Relaxed structures: CaSnCl4

Biaxial strain was applied to CaSnCl4 in the (100) plane. Positive strain is tensile. Indices refer to the conventional cell of the ordered crystal (C2/m). On the hexagonal axes of the simpler crystal in which Ca and Sn aren't told apart, (100) is of the type {0001}. The atoms and the rest of the lattice relaxed, so that the only stress is the imposed one.

CaSnCl4 (C2/m), relaxed in r2SCAN+rVV10 (VASP):
{"group": "C2/m", "cell": {"a": 13.422, "b": 4.131, "c": 7.263, "beta": 122.06}, "sites": [["Ca", "2a", 0, 0, 0], ["Cl", "4i", 0.1245, 0.5, 0.2805], ["Cl", "4i", 0.1275, 0, 0.8057], ["Sn", "2d", 0, 0.5, 0.5]]}

CaSnCl4 (C2/m), +1.2% biaxial strain in the (100) plane, relaxed in r2SCAN+rVV10 (VASP):
{"group": "C2/m", "cell": {"a": 13.329, "b": 4.18, "c": 7.351, "beta": 122.79}, "sites": [["Ca", "2a", 0, 0, 0], ["Cl", "4i", 0.124, 0.5, 0.2803], ["Cl", "4i", 0.1265, 0, 0.8044], ["Sn", "2d", 0, 0.5, 0.5]]}

CaSnCl4 (C2/m), +1.2% biaxial strain in the (100) plane, relaxed in rev-vdW-DF2 (VASP):
{"group": "C2/m", "cell": {"a": 13.371, "b": 4.186, "c": 7.354, "beta": 122.77}, "sites": [["Ca", "2a", 0, 0, 0], ["Cl", "4i", 0.1244, 0.5, 0.2797], ["Cl", "4i", 0.1273, 0, 0.8065], ["Sn", "2d", 0, 0.5, 0.5]]}

CaSnCl4 (C2/m), +2.4% biaxial strain in the (100) plane, relaxed in r2SCAN+rVV10 (VASP):
{"group": "C2/m", "cell": {"a": 13.232, "b": 4.23, "c": 7.438, "beta": 123.52}, "sites": [["Ca", "2a", 0, 0, 0], ["Cl", "4i", 0.1235, 0.5, 0.28], ["Cl", "4i", 0.1256, 0, 0.8031], ["Sn", "2d", 0, 0.5, 0.5]]}

CaSnCl4 (C2/m), +2.4% biaxial strain in the (100) plane, relaxed in rev-vdW-DF2 (VASP):
{"group": "C2/m", "cell": {"a": 13.28, "b": 4.236, "c": 7.441, "beta": 123.48}, "sites": [["Ca", "2a", 0, 0, 0], ["Cl", "4i", 0.1239, 0.5, 0.2795], ["Cl", "4i", 0.1264, 0, 0.8053], ["Sn", "2d", 0, 0.5, 0.5]]}

CaSnCl4 (C2/m), +3.6% biaxial strain in the (100) plane, relaxed in r2SCAN+rVV10 (VASP):
{"group": "C2/m", "cell": {"a": 13.132, "b": 4.279, "c": 7.525, "beta": 124.23}, "sites": [["Ca", "2a", 0, 0, 0], ["Cl", "4i", 0.123, 0.5, 0.2797], ["Cl", "4i", 0.1246, 0, 0.8016], ["Sn", "2d", 0, 0.5, 0.5]]}

CaSnCl4 (C2/m), +3.6% biaxial strain in the (100) plane, relaxed in rev-vdW-DF2 (VASP):
{"group": "C2/m", "cell": {"a": 13.188, "b": 4.286, "c": 7.529, "beta": 124.17}, "sites": [["Ca", "2a", 0, 0, 0], ["Cl", "4i", 0.1233, 0.5, 0.2791], ["Cl", "4i", 0.1253, 0, 0.8038], ["Sn", "2d", 0, 0.5, 0.5]]}

CaSnCl4 (C2/m), +3.6% biaxial strain in the (100) plane, other dimensions held, relaxed in r2SCAN+rVV10 (VASP):
{"group": "C2/m", "cell": {"a": 13.565, "b": 4.279, "c": 7.525, "beta": 123.01}, "sites": [["Ca", "2a", 0, 0, 0], ["Cl", "4i", 0.1183, 0.5, 0.2753], ["Cl", "4i", 0.1207, 0, 0.7977], ["Sn", "2d", 0, 0.5, 0.5]]}

CaSnCl4 (C2/m), +3.6% biaxial strain in the (100) plane, other dimensions held, relaxed in rev-vdW-DF2 (VASP):
{"group": "C2/m", "cell": {"a": 13.599, "b": 4.286, "c": 7.529, "beta": 123.0}, "sites": [["Ca", "2a", 0, 0, 0], ["Cl", "4i", 0.1189, 0.5, 0.2748], ["Cl", "4i", 0.1216, 0, 0.8], ["Sn", "2d", 0, 0.5, 0.5]]}
